Relaxed structures: C2/m MnPS3(001) on Fm-3m K2Se(111)

3 cells of MnPS3(001) on 4 of K2Se(111), with [3-10] along [10-1]; the film is strained by +3.5% and +3.4% in the plane and −3.8% along its normal. The learned potential PET-MAD placed the film on the substrate, for up to three pairs of terminations. DFT then relaxed up to 6 Å on each side of the interface, with the rest of the substrate held and the rest of the film rigid, and the same atoms of each slab alone.

The interface (40 K, 18 Mn, 18 P, 54 S and 20 Se atoms), relaxed in r2SCAN+rVV10:
150
Lattice="10.7991 0 0 -5.3996 9.3523 0 0 0 51.84" pbc="T T F"
K 2.698 1.564 6.64
K 8.097 1.564 6.64
K -0.002 6.24 6.64
K 5.398 6.24 6.64
Se 0 3.121 7.716
Se 5.4 3.121 7.716
Se -2.699 7.797 7.716
Se 2.7 7.797 7.716
K 0.006 0.008 8.847
K 5.405 0.008 8.847
K -2.694 4.685 8.847
K 2.705 4.685 8.847
K 0 3.117 11.035
K 5.4 3.117 11.035
K -2.7 7.794 11.035
K 2.7 7.794 11.035
Se 0 0 12.137
Se 5.4 0 12.137
Se -2.7 4.676 12.137
Se 2.7 4.676 12.137
K 2.7 1.559 13.24
K 8.099 1.559 13.24
K 0 6.235 13.24
K 5.4 6.235 13.24
K 0 0 15.444
K 5.4 0 15.444
K -2.7 4.676 15.444
K 2.7 4.676 15.444
Se 2.7 1.559 16.546
Se 8.099 1.559 16.546
Se 0 6.235 16.546
Se 5.4 6.235 16.546
K 0 3.117 17.648
K 5.4 3.117 17.648
K -2.7 7.794 17.648
K 2.7 7.794 17.648
K 2.7 1.559 19.853
K 8.099 1.559 19.853
K 0 6.235 19.853
K 5.4 6.235 19.853
Se 0 3.117 20.955
Se 5.4 3.117 20.955
Se -2.7 7.794 20.955
Se 2.7 7.794 20.955
K 5.4 0.004 22.095
K -2.704 4.684 22.078
K 2.708 4.682 22.073
K 5.402 9.346 22.075
K 0 3.123 24.262
K 5.411 3.137 24.303
K -2.705 7.809 24.312
K 2.719 7.819 24.305
Se 5.408 0.042 25.406
Se -2.692 4.692 25.375
Se 2.706 4.697 25.36
Se -5.393 9.346 25.381
K 0.017 6.251 26.445
K 2.639 1.605 26.514
K 8.177 1.598 26.561
K 5.399 6.207 26.632
S -3.781 7.382 29.536
S 3.58 7.38 29.53
S -0.102 1.022 29.556
S 3.575 1.125 29.593
S 7.025 1.125 29.591
S 5.3 4.116 29.551
S -1.821 4.255 29.56
S 1.616 4.258 29.554
S -0.102 7.226 29.577
P 5.301 2.132 30.045
P 5.297 8.382 30.024
P -0.103 5.233 30.073
Mn 3.498 5.25 31.144
Mn 7.104 5.255 31.148
Mn 1.689 2.142 31.164
Mn 8.911 2.137 31.167
Mn -1.898 8.356 31.164
Mn 1.7 8.361 31.162
P 5.296 2.136 32.234
P 5.293 8.365 32.215
P -0.103 5.245 32.255
S 1.619 0.005 32.699
S 8.974 0.005 32.712
S 5.299 0.147 32.72
S 3.577 3.134 32.717
S 7.02 3.134 32.709
S -0.099 3.257 32.738
S -1.828 6.245 32.725
S 1.628 6.245 32.712
S 5.298 6.378 32.7
S 1.675 2.066 35.931
S 5.32 2.144 35.938
S 8.83 2.144 35.931
S 7.075 5.183 35.931
S -0.079 5.262 35.938
S 3.43 5.262 35.931
S 1.676 8.301 35.931
S -1.97 8.379 35.931
S 5.32 8.379 35.938
P 1.677 0.041 36.431
P 7.077 3.159 36.431
P 1.678 6.276 36.431
Mn 5.277 0.036 37.486
Mn 8.872 0.044 37.486
Mn -0.122 3.153 37.486
Mn 3.473 3.161 37.486
Mn -1.927 6.279 37.486
Mn 5.277 6.271 37.486
P 1.673 0.038 38.542
P 7.072 3.156 38.542
P 1.673 6.273 38.542
S -0.08 1.052 39.042
S 3.43 1.053 39.035
S 7.074 1.131 39.042
S -1.97 4.17 39.035
S 1.675 4.248 39.042
S 5.32 4.17 39.042
S -0.08 7.287 39.042
S 3.43 7.287 39.035
S -3.725 7.366 39.042
S 1.701 0.055 42.189
S 5.21 0.055 42.181
S 3.456 3.094 42.181
S -0.189 3.172 42.181
S 7.101 3.172 42.189
S -1.944 6.211 42.181
S 1.701 6.29 42.189
S 5.21 6.29 42.181
S 3.456 9.329 42.181
P 3.458 1.069 42.681
P -1.941 4.186 42.681
P 3.458 7.304 42.681
Mn -0.146 1.072 43.737
Mn 7.058 1.064 43.737
Mn 1.658 4.181 43.737
Mn 5.253 4.189 43.737
Mn -3.741 7.298 43.737
Mn -0.146 7.306 43.737
P 3.453 1.066 44.792
P -1.946 4.184 44.792
P 3.453 7.301 44.792
S 1.701 2.08 45.292
S 5.21 2.08 45.285
S 8.855 2.159 45.292
S -0.19 5.198 45.285
S 7.1 5.198 45.292
S 3.455 5.276 45.292
S 1.701 8.315 45.292
S 5.21 8.315 45.285
S -1.944 8.394 45.292

The strained slab of C2/m MnPS3(001) alone (18 Mn, 18 P and 54 S atoms), relaxed in r2SCAN+rVV10:
90
Lattice="10.7991 0 0 -5.3996 9.3523 0 0 0 28.8" pbc="T T F"
S -0.1 0.997 6.55
S 7.017 1.139 6.55
S 3.58 1.138 6.552
S 5.299 4.114 6.55
S -1.82 4.257 6.552
S 1.617 4.257 6.55
S -0.101 7.233 6.551
S -3.782 7.375 6.551
S 3.58 7.373 6.552
P 5.298 2.13 7.043
P -0.101 5.249 7.044
P 5.298 8.365 7.043
Mn 1.699 2.137 8.131
Mn 8.903 2.128 8.131
Mn 3.504 5.245 8.131
Mn 7.098 5.254 8.132
Mn -1.896 8.363 8.132
Mn 1.699 8.371 8.131
P 5.297 2.129 9.224
P -0.103 5.247 9.225
P 5.295 8.364 9.224
S 1.621 0.008 9.698
S 8.978 0.008 9.713
S 5.3 0.144 9.714
S 3.579 3.125 9.713
S 7.022 3.126 9.698
S -0.1 3.262 9.713
S -1.822 6.242 9.714
S 1.623 6.243 9.699
S 5.299 6.379 9.713
S 1.68 2.068 12.844
S 8.834 2.146 12.844
S 7.08 5.185 12.844
S 3.435 5.264 12.844
S 1.68 8.303 12.844
S -1.965 8.381 12.844
S 5.325 2.146 12.852
S -0.075 5.264 12.852
S 5.325 8.381 12.852
P 1.682 0.043 13.344
P 7.082 3.161 13.344
P 1.682 6.278 13.344
Mn 5.282 0.038 14.4
Mn 8.877 0.046 14.4
Mn -0.118 3.155 14.4
Mn 3.477 3.163 14.4
Mn -1.922 6.28 14.4
Mn 5.282 6.272 14.4
P 1.677 0.04 15.456
P 7.077 3.158 15.456
P 1.677 6.275 15.456
S 3.434 1.055 15.948
S -1.965 4.172 15.948
S 3.434 7.289 15.948
S -0.075 1.054 15.956
S 7.079 1.133 15.956
S 5.325 4.172 15.956
S 1.679 4.25 15.956
S -0.075 7.289 15.956
S -3.72 7.368 15.956
S 1.706 0.057 19.102
S 5.215 0.057 19.095
S 3.461 3.096 19.095
S -0.184 3.174 19.095
S 7.105 3.174 19.102
S -1.939 6.213 19.095
S 1.706 6.292 19.102
S 5.215 6.292 19.095
S 3.461 9.331 19.095
P 3.463 1.071 19.595
P -1.937 4.189 19.595
P 3.463 7.306 19.595
Mn -0.142 1.074 20.65
Mn 7.062 1.066 20.65
Mn 1.663 4.183 20.65
Mn 5.258 4.191 20.65
Mn -3.737 7.301 20.65
Mn -0.142 7.309 20.65
P 3.458 1.068 21.706
P -1.942 4.186 21.706
P 3.458 7.303 21.706
S 1.705 2.082 22.206
S 5.215 2.083 22.198
S 8.86 2.161 22.206
S -0.185 5.2 22.198
S 7.105 5.2 22.206
S 3.46 5.278 22.206
S 1.705 8.317 22.206
S 5.215 8.317 22.198
S -1.94 8.396 22.206
